Relaxed structures from a DFT study of the reaction Ru(Me-amd)2(CO)2* → Ru(Me-amd)2(CO)* + CO* on Ru(0001) precovered with 10.1 H per nm²

They can include metastable forms and reference structures, such as a clean host or a free molecule. Learned potentials proposed many of the starting structures, and made any amorphous part.

A slab (H16Ru100), relaxed in rev-vdW-DF2 with the first 50 atoms held:
116
Lattice="13.5531 0 0 -6.7765 11.7373 0 0 0 27.5" pbc="T T F"
Ru 0 1.565 6
Ru 2.711 1.565 6
Ru 5.421 1.565 6
Ru 8.132 1.565 6
Ru 10.842 1.565 6
Ru -1.355 3.912 6
Ru 1.355 3.912 6
Ru 4.066 3.912 6
Ru 6.777 3.912 6
Ru 9.487 3.912 6
Ru -2.711 6.26 6
Ru 0 6.26 6
Ru 2.711 6.26 6
Ru 5.421 6.26 6
Ru 8.132 6.26 6
Ru -4.066 8.607 6
Ru -1.355 8.607 6
Ru 1.355 8.607 6
Ru 4.066 8.607 6
Ru 6.776 8.607 6
Ru -5.421 10.955 6
Ru -2.711 10.955 6
Ru 0 10.955 6
Ru 2.711 10.955 6
Ru 5.421 10.955 6
Ru 1.355 0.782 8.138
Ru 4.066 0.782 8.138
Ru 6.777 0.782 8.138
Ru 9.487 0.782 8.138
Ru 12.198 0.782 8.138
Ru 0 3.13 8.138
Ru 2.711 3.13 8.138
Ru 5.421 3.13 8.138
Ru 8.132 3.13 8.138
Ru 10.843 3.13 8.138
Ru -1.355 5.477 8.138
Ru 1.355 5.477 8.138
Ru 4.066 5.477 8.138
Ru 6.777 5.477 8.138
Ru 9.487 5.477 8.138
Ru -2.711 7.825 8.138
Ru 0 7.825 8.138
Ru 2.711 7.825 8.138
Ru 5.421 7.825 8.138
Ru 8.132 7.825 8.138
Ru -4.066 10.172 8.138
Ru -1.355 10.172 8.138
Ru 1.355 10.172 8.138
Ru 4.066 10.172 8.138
Ru 6.777 10.172 8.138
Ru -0.006 1.567 10.259
Ru 2.71 1.566 10.267
Ru 5.426 1.562 10.261
Ru 8.138 1.561 10.251
Ru 10.842 1.563 10.268
Ru -1.355 3.906 10.259
Ru 1.354 3.91 10.252
Ru 4.069 3.909 10.262
Ru 6.782 3.91 10.265
Ru 9.487 3.906 10.266
Ru -2.706 6.257 10.266
Ru 0.001 6.259 10.267
Ru 2.71 6.263 10.26
Ru 5.422 6.259 10.275
Ru 8.136 6.258 10.268
Ru -4.066 8.604 10.264
Ru -1.354 8.607 10.264
Ru 1.355 8.608 10.266
Ru 4.066 8.608 10.269
Ru 6.778 8.605 10.27
Ru -5.42 10.957 10.265
Ru -2.709 10.954 10.262
Ru -0.001 10.958 10.264
Ru 2.711 10.956 10.259
Ru 5.42 10.956 10.257
Ru 1.323 0.784 12.339
Ru 6.811 0.801 12.342
Ru 9.487 0.79 12.324
Ru 12.204 0.795 12.322
Ru -0.012 3.121 12.345
Ru 8.142 3.099 12.341
Ru 10.859 3.127 12.323
Ru -1.367 5.447 12.34
Ru 4.064 0.805 12.392
Ru 2.696 3.146 12.363
Ru 5.418 3.131 12.358
Ru 9.513 5.442 12.367
Ru 1.36 5.454 12.361
Ru 4.061 5.471 12.36
Ru 6.781 5.456 12.394
Ru -2.713 7.802 12.393
Ru 0.004 7.796 12.392
Ru 2.714 7.802 12.388
Ru 5.425 7.824 12.393
Ru 8.128 7.822 12.393
Ru -4.086 10.182 12.389
Ru -1.333 10.182 12.388
Ru 1.369 10.202 12.362
Ru 4.065 10.21 12.361
Ru 6.76 10.202 12.363
H 2.694 0.015 13.416
H 5.439 0.017 13.41
H 4.06 2.342 13.436
H 8.159 4.646 13.42
H 5.423 4.673 13.43
H -4.053 7.028 13.423
H -1.361 7.022 13.426
H 1.349 7.02 13.44
H 4.054 7.035 13.436
H 6.784 7.04 13.432
H -5.428 9.413 13.422
H -2.707 9.396 13.402
H 0.004 9.406 13.412
H 2.712 9.44 13.41
H 5.414 9.449 13.423
H 1.326 3.892 13.452
